Relaxed structures from a DFT study of interstitial Cu at the inversion domain boundary of the type IDB* on (10-10) in GaN (P63mc)

They can include metastable forms and reference structures, such as a clean host or a free molecule. Learned potentials proposed many of the starting structures, and made any amorphous part.

A guest at one site (CuGa144N144, charge +1), relaxed in r2SCAN:
289
Lattice="9.551 0 0 0 10.3685 0 0 0 33.1744" pbc="T T T"
N 3.195 3.198 0.88
N 6.37 3.178 0.872
N 9.545 3.198 0.88
Ga 6.37 5.132 0.876
Ga 3.192 5.159 0.882
Ga 9.549 5.158 0.882
N 3.196 8.329 0.882
N 9.545 8.329 0.882
N 6.37 8.369 0.877
Ga 3.287 10.237 0.945
Ga 9.453 10.237 0.945
Ga 6.37 10.32 0.877
N 4.805 0.596 1.825
N 7.935 0.596 1.825
Ga 4.783 2.553 1.81
Ga 7.957 2.553 1.81
N 1.595 5.771 1.806
N 4.786 5.767 1.804
N 7.955 5.767 1.804
Ga 1.595 7.721 1.817
Ga 4.797 7.708 1.817
Ga 7.943 7.708 1.817
N 1.595 0.578 1.86
Ga 1.595 2.628 1.881
N 4.778 3.184 3.642
N 7.961 3.184 3.642
N 1.594 8.368 3.645
N 4.78 8.371 3.64
N 7.959 8.371 3.64
N 1.594 3.208 3.686
Ga 4.78 5.139 3.655
Ga 7.96 5.139 3.655
Ga 1.594 5.164 3.669
Ga 1.594 10.316 3.702
Ga 4.787 10.323 3.677
Ga 7.952 10.323 3.677
N 3.192 0.597 4.574
N 6.37 0.598 4.578
N 9.548 0.597 4.574
Ga 3.197 2.546 4.581
Ga 6.37 2.547 4.569
Ga 9.543 2.546 4.581
N 3.192 5.783 4.565
N 6.37 5.778 4.562
N 9.548 5.783 4.565
Ga 3.191 7.73 4.568
Ga 6.37 7.726 4.569
Ga 9.548 7.73 4.568
N 3.188 3.203 6.404
N 6.369 3.202 6.398
N 9.55 3.203 6.404
Ga 0 5.147 6.424
Ga 3.187 5.147 6.424
Ga 6.369 5.146 6.422
N 0.001 8.386 6.396
N 3.186 8.386 6.396
N 6.369 8.385 6.396
Ga -0.001 10.329 6.434
Ga 3.188 10.329 6.435
Ga 6.369 10.329 6.434
N 1.594 0.593 7.295
N 4.778 0.592 7.299
N 7.96 0.592 7.299
Ga 1.594 2.574 7.296
Ga 4.78 2.574 7.298
Ga 7.958 2.574 7.298
N 1.594 5.776 7.289
N 4.778 5.776 7.292
N 7.96 5.776 7.292
Ga 1.593 7.756 7.291
Ga 4.778 7.756 7.293
Ga 7.96 7.756 7.293
Ga 1.593 0.66 9.249
N 1.593 2.641 9.231
N 4.777 2.641 9.233
N 7.959 2.641 9.233
Ga 1.593 5.844 9.245
Ga 4.777 5.844 9.246
Ga 7.96 5.844 9.246
N 1.593 7.825 9.227
N 4.776 7.825 9.229
N 7.96 7.825 9.229
Ga 4.777 0.66 9.252
Ga 7.96 0.66 9.252
N 0.001 0.027 10.124
N 3.184 0.027 10.124
N 6.368 0.027 10.126
Ga 0.001 3.269 10.117
Ga 3.184 3.269 10.117
Ga 6.368 3.269 10.119
N 0.001 5.212 10.122
N 3.184 5.212 10.122
N 6.368 5.213 10.123
Ga 0.001 8.452 10.115
Ga 3.184 8.452 10.115
Ga 6.368 8.452 10.116
Ga 0.001 0.679 11.97
Ga 3.184 0.679 11.97
Ga 6.368 0.679 11.971
N 0 2.628 11.956
N 3.184 2.628 11.956
N 6.368 2.628 11.957
Ga 0 5.864 11.968
Ga 3.184 5.864 11.968
Ga 6.368 5.864 11.969
N 0 7.813 11.954
N 3.184 7.813 11.954
N 6.368 7.813 11.955
N 1.592 0.034 12.872
N 4.776 0.034 12.873
N 7.96 0.034 12.873
Ga 1.592 3.265 12.874
Ga 4.776 3.265 12.875
Ga 7.96 3.265 12.875
N 1.592 5.219 12.871
N 4.776 5.219 12.871
N 7.96 5.219 12.871
Ga 1.592 8.449 12.873
Ga 4.776 8.449 12.873
Ga 7.96 8.449 12.873
Ga 1.592 0.674 14.713
Ga 4.775 0.674 14.713
Ga 7.959 0.674 14.713
N 1.592 2.626 14.709
N 4.776 2.626 14.709
N 7.959 2.626 14.709
Ga 1.592 5.858 14.712
Ga 4.776 5.858 14.712
Ga 7.959 5.858 14.712
N 1.592 7.81 14.708
N 4.776 7.81 14.708
N 7.959 7.81 14.708
N 0 0.033 15.625
N 3.184 0.033 15.625
N 6.367 0.033 15.625
Ga 0 3.265 15.626
Ga 3.184 3.265 15.626
Ga 6.367 3.265 15.626
N 0 5.218 15.625
N 3.184 5.218 15.625
N 6.367 5.218 15.624
Ga 0 8.45 15.625
Ga 3.184 8.45 15.625
Ga 6.367 8.45 15.625
Ga 0 0.673 17.461
Ga 3.184 0.673 17.461
Ga 6.368 0.673 17.461
N 0 2.626 17.462
N 3.184 2.626 17.462
N 6.368 2.626 17.462
Ga 0 5.857 17.461
Ga 3.184 5.857 17.461
Ga 6.368 5.857 17.461
N 0 7.81 17.461
N 3.184 7.81 17.461
N 6.368 7.81 17.461
N 1.592 0.034 18.377
N 4.776 0.034 18.377
N 7.959 0.034 18.377
Ga 1.592 3.266 18.374
Ga 4.776 3.266 18.374
Ga 7.96 3.266 18.374
N 1.592 5.218 18.378
N 4.776 5.218 18.378
N 7.959 5.218 18.378
Ga 1.592 8.45 18.374
Ga 4.776 8.45 18.374
Ga 7.96 8.45 18.374
Ga 1.592 0.673 20.212
Ga 4.776 0.673 20.212
Ga 7.96 0.673 20.212
N 1.592 2.626 20.215
N 4.776 2.626 20.215
N 7.96 2.626 20.215
Ga 1.592 5.857 20.213
Ga 4.776 5.857 20.213
Ga 7.96 5.857 20.213
N 1.592 7.811 20.214
N 4.776 7.811 20.214
N 7.96 7.811 20.214
N 0.001 0.036 21.13
N 3.184 0.036 21.13
N 6.368 0.036 21.129
Ga 0.001 3.271 21.118
Ga 3.184 3.271 21.118
Ga 6.368 3.272 21.118
N 0.001 5.22 21.132
N 3.184 5.22 21.132
N 6.368 5.22 21.131
Ga 0.001 8.456 21.118
Ga 3.184 8.456 21.118
Ga 6.368 8.456 21.117
Ga 0.001 0.676 22.969
Ga 3.184 0.676 22.969
Ga 6.368 0.677 22.967
N 0.002 2.62 22.964
N 3.184 2.62 22.964
N 6.369 2.62 22.963
Ga 0.001 5.86 22.971
Ga 3.184 5.86 22.971
Ga 6.368 5.86 22.97
N 0.002 7.804 22.963
N 3.184 7.804 22.963
N 6.369 7.804 22.963
Ga 1.593 3.252 23.841
Ga 4.776 3.253 23.839
Ga 7.961 3.253 23.839
Ga 1.593 8.435 23.84
Ga 4.777 8.435 23.838
Ga 7.96 8.435 23.838
N 1.593 0.047 23.855
N 4.777 0.047 23.852
N 7.96 0.047 23.852
N 1.593 5.233 23.858
N 4.777 5.233 23.856
N 7.96 5.233 23.856
N 1.594 3.186 25.795
N 4.777 3.187 25.792
N 7.962 3.187 25.792
Ga 1.594 5.167 25.795
Ga 4.778 5.167 25.793
Ga 7.961 5.167 25.793
N 1.594 8.37 25.795
N 4.778 8.37 25.793
N 7.961 8.37 25.793
Ga 1.594 10.35 25.789
Ga 4.779 10.351 25.785
Ga 7.96 10.351 25.785
N 0 0.613 26.679
N 3.188 0.613 26.679
N 6.369 0.613 26.681
Ga 0.002 2.557 26.66
Ga 3.187 2.557 26.66
Ga 6.37 2.557 26.656
N 0.001 5.795 26.691
N 3.186 5.795 26.691
N 6.369 5.797 26.688
Ga 0.001 7.738 26.661
Ga 3.187 7.738 26.661
Ga 6.37 7.74 26.662
N 0.001 3.188 28.522
N 3.188 3.188 28.522
N 6.37 3.194 28.512
Ga 3.19 5.138 28.519
Ga 6.37 5.143 28.516
Ga 9.55 5.138 28.519
N 0.002 8.375 28.522
N 3.187 8.375 28.522
N 6.37 8.377 28.521
Ga 3.198 10.322 28.499
Ga 6.37 10.324 28.505
Ga 9.541 10.322 28.499
N 1.594 0.6 29.404
N 4.782 0.599 29.434
N 7.958 0.599 29.434
Ga 1.595 2.558 29.423
Ga 4.785 2.554 29.415
Ga 7.955 2.554 29.415
N 1.594 5.774 29.437
N 4.779 5.786 29.44
N 7.961 5.786 29.44
Ga 1.595 7.717 29.409
Ga 4.78 7.737 29.427
Ga 7.96 7.737 29.427
Ga 1.595 10.242 31.16
N 1.595 3.202 31.273
N 4.811 3.21 31.261
N 7.93 3.21 31.261
Ga 1.595 5.161 31.275
Ga 4.791 5.165 31.272
Ga 7.95 5.165 31.272
N 1.595 8.333 31.274
N 4.782 8.368 31.282
N 7.959 8.368 31.282
Ga 4.809 10.314 31.255
Ga 7.932 10.314 31.255
N 3.234 0.58 32.182
N 6.37 0.595 32.211
N 9.507 0.58 32.182
Ga 6.37 2.548 32.207
Ga 3.249 2.63 32.166
Ga 9.492 2.63 32.166
N 3.191 5.774 32.208
N 6.37 5.785 32.216
N 9.55 5.774 32.208
Ga 3.197 7.724 32.2
Ga 6.37 7.733 32.21
Ga 9.544 7.724 32.2
Cu 1.595 1.183 33.135

A guest at one site (CuGa144N144, charge +1), relaxed in r2SCAN:
289
Lattice="9.551 0 0 0 10.3685 0 0 0 33.1744" pbc="T T T"
N 6.371 3.179 0.843
Ga 0.002 5.13 0.848
Ga 3.189 5.13 0.848
Ga 6.371 5.131 0.841
Ga 6.371 10.313 0.849
N 0.002 3.177 0.853
N 3.19 3.177 0.853
N 0.003 8.36 0.863
N 3.188 8.36 0.863
N 6.371 8.362 0.86
Ga 0.003 10.312 0.852
Ga 3.188 10.312 0.852
Ga 1.596 2.532 1.748
Ga 4.787 2.533 1.747
Ga 7.956 2.533 1.747
N 1.596 0.58 1.779
N 4.781 0.582 1.779
N 7.962 0.582 1.779
N 1.596 5.765 1.773
N 4.783 5.769 1.771
N 7.959 5.769 1.771
Ga 1.596 7.717 1.765
Ga 4.781 7.72 1.766
Ga 7.961 7.72 1.766
N 1.596 3.164 3.597
N 4.797 3.174 3.591
N 7.946 3.175 3.591
Ga 1.596 5.119 3.595
Ga 4.792 5.128 3.595
Ga 7.95 5.128 3.595
N 1.596 8.35 3.617
N 4.782 8.354 3.618
N 7.961 8.354 3.618
Ga 1.596 10.301 3.605
Ga 4.787 10.306 3.606
Ga 7.956 10.306 3.606
N 0.003 0.567 4.537
N 3.189 0.567 4.537
N 6.371 0.578 4.546
Ga 3.211 2.516 4.455
Ga 6.371 2.527 4.518
Ga 9.532 2.516 4.455
N 3.194 5.76 4.512
N 6.371 5.762 4.547
N 9.549 5.76 4.512
Ga 0.003 7.709 4.511
Ga 3.189 7.709 4.511
Ga 6.371 7.713 4.527
N 3.206 3.159 6.306
N 9.537 3.159 6.306
Ga 3.222 5.139 6.335
Ga 9.52 5.139 6.334
N 6.371 3.183 6.368
Ga 6.371 5.128 6.394
N 0.003 8.341 6.373
N 3.189 8.341 6.373
N 6.371 8.368 6.376
Ga 3.223 10.273 6.369
Ga 6.371 10.316 6.392
Ga 9.52 10.273 6.369
Ga 1.596 2.347 6.981
N 1.596 5.783 7.231
N 1.596 0.485 7.27
N 4.777 0.577 7.284
N 7.965 0.577 7.284
Ga 4.78 2.557 7.253
Ga 7.962 2.557 7.253
N 4.777 5.751 7.289
N 7.966 5.751 7.289
Ga 4.785 7.737 7.266
Ga 7.957 7.737 7.266
Ga 1.596 7.754 7.276
Cu 1.596 4.207 8.249
Ga 1.596 0.661 9.222
Ga 4.785 0.678 9.231
Ga 7.957 0.678 9.231
N 4.777 2.663 9.208
N 7.966 2.663 9.208
Ga 4.78 5.857 9.244
Ga 7.962 5.857 9.244
N 4.777 7.838 9.214
N 7.965 7.838 9.214
N 1.596 7.93 9.228
N 1.596 2.632 9.267
Ga 1.596 6.068 9.516
N 6.371 0.046 10.121
N 0.003 0.074 10.125
N 3.189 0.074 10.125
Ga 6.371 3.286 10.104
N 6.371 5.231 10.13
Ga 3.223 8.51 10.129
Ga 6.371 8.467 10.106
Ga 9.52 8.51 10.129
Ga 3.222 3.276 10.163
Ga 9.52 3.276 10.163
N 3.206 5.255 10.192
N 9.537 5.255 10.192
Ga 0.003 0.705 11.986
Ga 3.189 0.705 11.986
Ga 6.371 0.702 11.971
N 3.194 2.655 11.986
N 6.371 2.653 11.95
N 9.549 2.655 11.986
Ga 3.211 5.898 12.042
Ga 6.371 5.887 11.98
Ga 9.532 5.898 12.042
N 0.003 7.848 11.961
N 3.189 7.848 11.961
N 6.371 7.837 11.952
N 1.596 0.064 12.881
N 4.782 0.06 12.879
N 7.961 0.06 12.879
Ga 1.596 3.295 12.902
Ga 4.792 3.287 12.902
Ga 7.95 3.287 12.902
N 4.797 5.24 12.907
N 7.946 5.24 12.907
N 1.596 5.251 12.9
Ga 1.596 8.482 12.892
Ga 4.787 8.477 12.891
Ga 7.956 8.477 12.891
Ga 1.596 0.697 14.733
Ga 4.781 0.694 14.731
Ga 7.961 0.694 14.731
N 1.596 2.649 14.725
N 4.783 2.646 14.726
N 7.959 2.646 14.726
Ga 1.596 5.883 14.75
N 1.596 7.835 14.719
N 4.781 7.833 14.719
N 7.962 7.833 14.719
Ga 4.787 5.881 14.75
Ga 7.956 5.881 14.75
N 0.003 0.054 15.635
N 3.188 0.054 15.635
N 6.371 0.053 15.637
Ga 0.002 3.285 15.65
Ga 3.189 3.285 15.65
N 0.002 5.238 15.644
N 3.19 5.238 15.644
Ga 0.003 8.471 15.646
Ga 3.188 8.471 15.646
Ga 6.371 8.47 15.649
Ga 6.371 3.283 15.657
N 6.371 5.235 15.655
Ga 0.004 0.689 17.483
Ga 3.188 0.689 17.483
Ga 6.371 0.688 17.485
N 0.003 2.641 17.476
N 3.188 2.641 17.476
N 6.371 2.64 17.481
Ga 0.003 5.873 17.49
Ga 3.188 5.873 17.49
Ga 6.371 5.874 17.496
N 0.004 7.826 17.473
N 3.188 7.826 17.473
N 6.371 7.826 17.476
N 1.596 0.047 18.389
N 4.779 0.047 18.39
N 7.964 0.047 18.39
Ga 1.596 3.279 18.398
Ga 4.779 3.279 18.4
Ga 7.964 3.279 18.4
N 1.596 5.231 18.393
N 4.779 5.231 18.396
N 7.964 5.231 18.396
Ga 1.596 8.464 18.396
Ga 4.779 8.464 18.398
Ga 7.964 8.464 18.398
Ga 1.596 0.682 20.234
Ga 4.779 0.681 20.236
Ga 7.963 0.681 20.236
N 1.596 2.635 20.227
N 4.779 2.635 20.229
N 7.963 2.635 20.229
Ga 1.596 5.866 20.238
Ga 4.779 5.866 20.24
Ga 7.964 5.866 20.24
N 1.596 7.82 20.226
N 4.779 7.819 20.228
N 7.963 7.819 20.228
N 0.004 0.042 21.143
N 3.187 0.042 21.143
N 6.371 0.042 21.143
Ga 0.004 3.278 21.141
Ga 3.187 3.278 21.141
Ga 6.371 3.278 21.141
N 0.005 5.227 21.146
N 3.187 5.227 21.146
N 6.371 5.227 21.146
Ga 0.004 8.462 21.14
Ga 3.187 8.462 21.14
Ga 6.371 8.462 21.14
Ga 0.004 0.678 22.992
Ga 3.188 0.678 22.992
Ga 6.371 0.678 22.992
N 0.004 2.622 22.975
N 3.187 2.622 22.975
N 6.371 2.622 22.976
Ga 0.004 5.863 22.994
Ga 3.187 5.863 22.994
Ga 6.371 5.863 22.994
N 0.004 7.806 22.975
N 3.188 7.806 22.975
N 6.371 7.806 22.975
N 1.596 0.048 23.868
N 4.779 0.048 23.868
N 7.963 0.048 23.868
Ga 1.596 3.251 23.86
Ga 4.779 3.251 23.86
Ga 7.963 3.251 23.86
N 1.596 5.232 23.869
N 4.779 5.232 23.868
N 7.963 5.232 23.868
Ga 1.596 8.436 23.86
Ga 4.779 8.436 23.86
Ga 7.963 8.436 23.86
N 1.596 3.182 25.803
N 4.779 3.182 25.804
N 7.963 3.182 25.804
Ga 1.596 5.163 25.812
Ga 4.779 5.163 25.812
Ga 7.963 5.163 25.812
N 1.596 8.367 25.804
N 4.779 8.367 25.804
N 7.963 8.367 25.804
Ga 1.596 10.347 25.812
Ga 4.779 10.347 25.812
Ga 7.963 10.347 25.812
N 0.004 0.608 26.697
N 3.188 0.608 26.697
N 6.371 0.608 26.697
Ga 0.004 2.552 26.678
Ga 3.187 2.552 26.678
Ga 6.371 2.552 26.678
N 0.004 5.793 26.697
N 3.187 5.793 26.697
N 6.371 5.793 26.697
Ga 0.004 7.736 26.68
Ga 3.187 7.737 26.68
Ga 6.371 7.737 26.68
N 0.005 3.188 28.527
N 3.187 3.188 28.527
N 6.371 3.188 28.526
Ga 0.004 5.137 28.531
Ga 3.187 5.137 28.531
Ga 6.371 5.137 28.531
N 0.004 8.372 28.529
N 3.187 8.372 28.529
N 6.371 8.372 28.529
Ga 0.004 10.321 28.532
Ga 3.187 10.321 28.532
Ga 6.371 10.321 28.532
N 1.596 0.595 29.446
N 4.779 0.595 29.444
N 7.963 0.595 29.444
Ga 1.596 2.548 29.435
Ga 4.779 2.548 29.432
Ga 7.964 2.548 29.432
N 1.596 5.78 29.445
N 4.779 5.78 29.443
N 7.963 5.78 29.443
Ga 1.596 7.733 29.438
Ga 4.779 7.733 29.437
Ga 7.963 7.733 29.437
N 1.596 3.183 31.279
N 4.779 3.184 31.276
N 7.964 3.184 31.276
Ga 1.596 5.135 31.274
Ga 4.779 5.136 31.272
Ga 7.964 5.136 31.272
N 1.596 8.367 31.283
N 4.779 8.367 31.282
N 7.964 8.367 31.282
Ga 1.596 10.319 31.276
Ga 4.779 10.319 31.274
Ga 7.964 10.319 31.274
N 0.004 0.589 32.199
N 3.188 0.589 32.199
N 6.371 0.589 32.196
Ga 0.003 2.541 32.182
Ga 3.188 2.541 32.182
Ga 6.371 2.541 32.176
N 0.003 5.774 32.196
N 3.188 5.774 32.196
N 6.371 5.775 32.191
Ga 0.004 7.726 32.189
Ga 3.188 7.726 32.189
Ga 6.371 7.727 32.187

A guest at one site (CuGa144N144, charge +1), relaxed in r2SCAN:
289
Lattice="9.551 0 0 0 10.3685 0 0 0 33.1744" pbc="T T T"
N 0 3.202 0.861
N 3.18 3.202 0.855
N 6.371 3.202 0.855
Ga 0 5.154 0.855
Ga 3.182 5.155 0.852
Ga 6.369 5.155 0.852
N 0 8.385 0.866
N 3.182 8.385 0.865
N 6.369 8.385 0.864
Ga 0 10.337 0.854
Ga 3.182 10.337 0.852
Ga 6.369 10.337 0.852
Ga 4.776 2.561 1.746
N 1.592 0.609 1.782
N 4.776 0.609 1.774
N 7.96 0.609 1.782
Ga 1.591 2.561 1.763
Ga 7.961 2.561 1.763
N 1.592 5.792 1.782
N 4.776 5.795 1.774
N 7.96 5.792 1.782
Ga 1.592 7.745 1.772
Ga 4.776 7.746 1.767
Ga 7.96 7.745 1.772
N 1.592 3.2 3.615
N 4.776 3.206 3.586
N 7.959 3.2 3.615
Ga 1.591 5.156 3.611
Ga 4.776 5.16 3.6
Ga 7.961 5.156 3.611
N 1.59 8.385 3.623
N 4.776 8.386 3.617
N 7.961 8.385 3.623
Ga 1.593 10.336 3.608
Ga 4.776 10.336 3.599
Ga 7.959 10.336 3.608
N 0 0.604 4.541
N 3.188 0.608 4.533
N 6.364 0.608 4.533
Ga 0 2.554 4.511
Ga 3.198 2.555 4.481
Ga 6.354 2.555 4.481
N 0 5.789 4.543
N 3.186 5.797 4.53
N 6.366 5.797 4.53
Ga 0 7.737 4.524
Ga 3.185 7.743 4.518
Ga 6.367 7.743 4.518
N 3.244 3.237 6.321
N 6.307 3.237 6.321
N 0 3.204 6.367
Ga 0 5.157 6.384
Ga 3.197 5.185 6.368
Ga 6.354 5.185 6.368
N 0 8.382 6.384
N 3.186 8.384 6.375
N 6.365 8.384 6.375
Ga 0 10.313 6.36
Ga 3.203 10.322 6.362
Ga 6.349 10.322 6.362
Ga 1.716 2.628 7.183
Ga 7.836 2.628 7.183
N 1.615 0.595 7.276
N 4.776 0.595 7.278
N 7.936 0.595 7.276
Ga 4.776 2.574 7.267
N 1.597 5.768 7.276
N 4.776 5.784 7.278
N 7.954 5.768 7.277
Ga 1.597 7.755 7.267
Ga 4.776 7.76 7.271
Ga 7.955 7.755 7.267
Cu 0 1.813 8.42
Ga 4.776 0.651 9.226
N 1.646 2.645 9.22
N 4.776 2.629 9.216
N 7.905 2.645 9.22
Ga 1.604 5.839 9.224
Ga 4.776 5.832 9.225
Ga 7.947 5.839 9.224
N 1.6 7.825 9.218
N 4.776 7.806 9.218
N 7.951 7.825 9.218
Ga 1.706 0.547 9.26
Ga 7.845 0.547 9.26
N 0 0.007 10.113
Ga 3.211 3.271 10.135
Ga 6.341 3.271 10.135
N 0 5.244 10.124
N 3.188 5.21 10.124
N 6.364 5.21 10.124
Ga 0 8.422 10.113
Ga 3.2 8.406 10.129
Ga 6.352 8.406 10.129
Ga 0 3.341 10.208
N 3.238 10.354 10.161
N 6.314 10.354 10.161
Ga 0 0.667 11.968
Ga 3.194 0.672 12.001
Ga 6.358 0.672 12.001
N 0 2.622 11.978
N 3.188 2.62 11.965
N 6.363 2.62 11.965
Ga 0 5.874 11.989
Ga 3.186 5.853 11.98
Ga 6.366 5.853 11.98
N 0 7.814 11.96
N 3.186 7.799 11.968
N 6.366 7.799 11.968
N 1.591 0.031 12.875
N 4.776 0.024 12.899
N 7.961 0.031 12.875
Ga 1.601 3.26 12.9
Ga 4.776 3.259 12.9
Ga 7.951 3.26 12.9
N 1.591 5.211 12.877
N 4.776 5.209 12.882
N 7.96 5.211 12.877
Ga 1.594 8.445 12.887
Ga 4.776 8.438 12.895
Ga 7.958 8.445 12.887
Ga 1.591 0.667 14.73
Ga 4.776 0.667 14.743
Ga 7.961 0.667 14.73
N 1.593 2.619 14.721
N 4.776 2.619 14.725
N 7.958 2.619 14.721
Ga 1.593 5.853 14.729
Ga 4.776 5.851 14.731
Ga 7.959 5.853 14.729
N 1.592 7.806 14.715
N 4.776 7.803 14.722
N 7.96 7.806 14.715
N 0 0.027 15.634
N 3.181 0.027 15.637
N 6.371 0.027 15.637
Ga 0 3.26 15.646
Ga 3.184 3.26 15.649
Ga 6.368 3.26 15.649
N 0 5.213 15.632
N 3.183 5.212 15.634
N 6.368 5.212 15.634
Ga 0 8.443 15.643
Ga 3.183 8.443 15.645
Ga 6.369 8.443 15.645
Ga 0 0.667 17.481
Ga 3.182 0.667 17.483
Ga 6.369 0.667 17.483
N 0 2.62 17.472
N 3.184 2.62 17.475
N 6.368 2.62 17.475
Ga 0 5.852 17.48
Ga 3.184 5.852 17.481
Ga 6.368 5.852 17.481
N 0 7.804 17.471
N 3.183 7.804 17.473
N 6.368 7.804 17.473
N 1.591 0.028 18.389
N 4.776 0.028 18.388
N 7.961 0.028 18.389
Ga 1.592 3.261 18.396
Ga 4.776 3.261 18.396
Ga 7.96 3.261 18.396
N 1.592 5.213 18.388
N 4.776 5.213 18.388
N 7.96 5.213 18.388
Ga 1.592 8.445 18.395
Ga 4.776 8.444 18.394
Ga 7.96 8.445 18.395
Ga 1.592 0.668 20.234
Ga 4.776 0.667 20.233
Ga 7.96 0.668 20.234
N 1.592 2.621 20.227
N 4.776 2.621 20.227
N 7.96 2.621 20.227
Ga 1.592 5.852 20.233
Ga 4.776 5.852 20.233
Ga 7.96 5.852 20.233
N 1.592 7.805 20.226
N 4.776 7.805 20.226
N 7.96 7.805 20.226
N 0 0.031 21.143
N 3.184 0.031 21.142
N 6.368 0.031 21.142
Ga 0 3.266 21.14
Ga 3.184 3.266 21.139
Ga 6.368 3.266 21.139
N 0 5.215 21.142
N 3.184 5.215 21.141
N 6.368 5.215 21.141
Ga 0 8.45 21.139
Ga 3.184 8.45 21.139
Ga 6.368 8.45 21.139
Ga 0 0.672 22.991
Ga 3.184 0.672 22.991
Ga 6.368 0.672 22.991
N 0 2.615 22.975
N 3.184 2.615 22.975
N 6.368 2.615 22.975
Ga 0 5.856 22.99
Ga 3.184 5.856 22.99
Ga 6.368 5.856 22.99
N 0 7.8 22.975
N 3.184 7.8 22.975
N 6.368 7.8 22.975
N 1.592 0.043 23.867
N 4.776 0.043 23.867
N 7.959 0.043 23.867
Ga 1.592 3.247 23.861
Ga 4.776 3.247 23.861
Ga 7.959 3.247 23.861
N 1.592 5.228 23.866
N 4.776 5.228 23.866
N 7.959 5.228 23.866
Ga 1.592 8.431 23.861
Ga 4.776 8.431 23.861
Ga 7.959 8.431 23.861
N 1.592 3.185 25.805
N 4.776 3.185 25.805
N 7.959 3.185 25.805
Ga 1.592 5.165 25.811
Ga 4.776 5.165 25.811
Ga 7.959 5.165 25.811
N 1.592 8.369 25.805
N 4.776 8.369 25.805
N 7.959 8.369 25.805
Ga 1.592 10.349 25.812
Ga 4.776 10.349 25.812
Ga 7.959 10.349 25.812
N 0 0.613 26.696
N 3.184 0.613 26.697
N 6.368 0.613 26.697
Ga 0 2.556 26.68
Ga 3.184 2.556 26.681
Ga 6.368 2.556 26.681
N 0 5.797 26.696
N 3.184 5.797 26.697
N 6.368 5.797 26.697
Ga 0 7.741 26.682
Ga 3.184 7.741 26.682
Ga 6.368 7.741 26.682
N 0 3.197 28.528
N 3.184 3.197 28.529
N 6.368 3.197 28.529
Ga 0 5.146 28.533
Ga 3.184 5.146 28.533
Ga 6.368 5.146 28.533
N 0 8.381 28.53
N 3.184 8.381 28.531
N 6.368 8.381 28.531
Ga 0 10.33 28.533
Ga 3.184 10.33 28.533
Ga 6.368 10.33 28.533
N 1.592 0.607 29.446
N 4.776 0.607 29.446
N 7.96 0.607 29.446
Ga 1.592 2.561 29.437
Ga 4.776 2.561 29.438
Ga 7.96 2.561 29.437
N 1.592 5.792 29.446
N 4.776 5.791 29.446
N 7.96 5.792 29.446
Ga 1.592 7.745 29.44
Ga 4.776 7.745 29.44
Ga 7.96 7.745 29.44
N 1.591 3.2 31.28
N 4.776 3.2 31.282
N 7.961 3.2 31.28
Ga 1.591 5.153 31.277
Ga 4.776 5.153 31.278
Ga 7.96 5.153 31.277
N 1.592 8.384 31.284
N 4.776 8.384 31.285
N 7.96 8.384 31.284
Ga 1.591 10.336 31.277
Ga 4.776 10.336 31.278
Ga 7.96 10.336 31.277
N 0 0.608 32.201
N 3.183 0.608 32.199
N 6.368 0.608 32.199
Ga 0 2.561 32.189
Ga 3.182 2.561 32.186
Ga 6.37 2.561 32.186
N 0 5.793 32.201
N 3.183 5.793 32.199
N 6.368 5.793 32.199
Ga 0 7.745 32.193
Ga 3.183 7.745 32.192
Ga 6.368 7.745 32.192
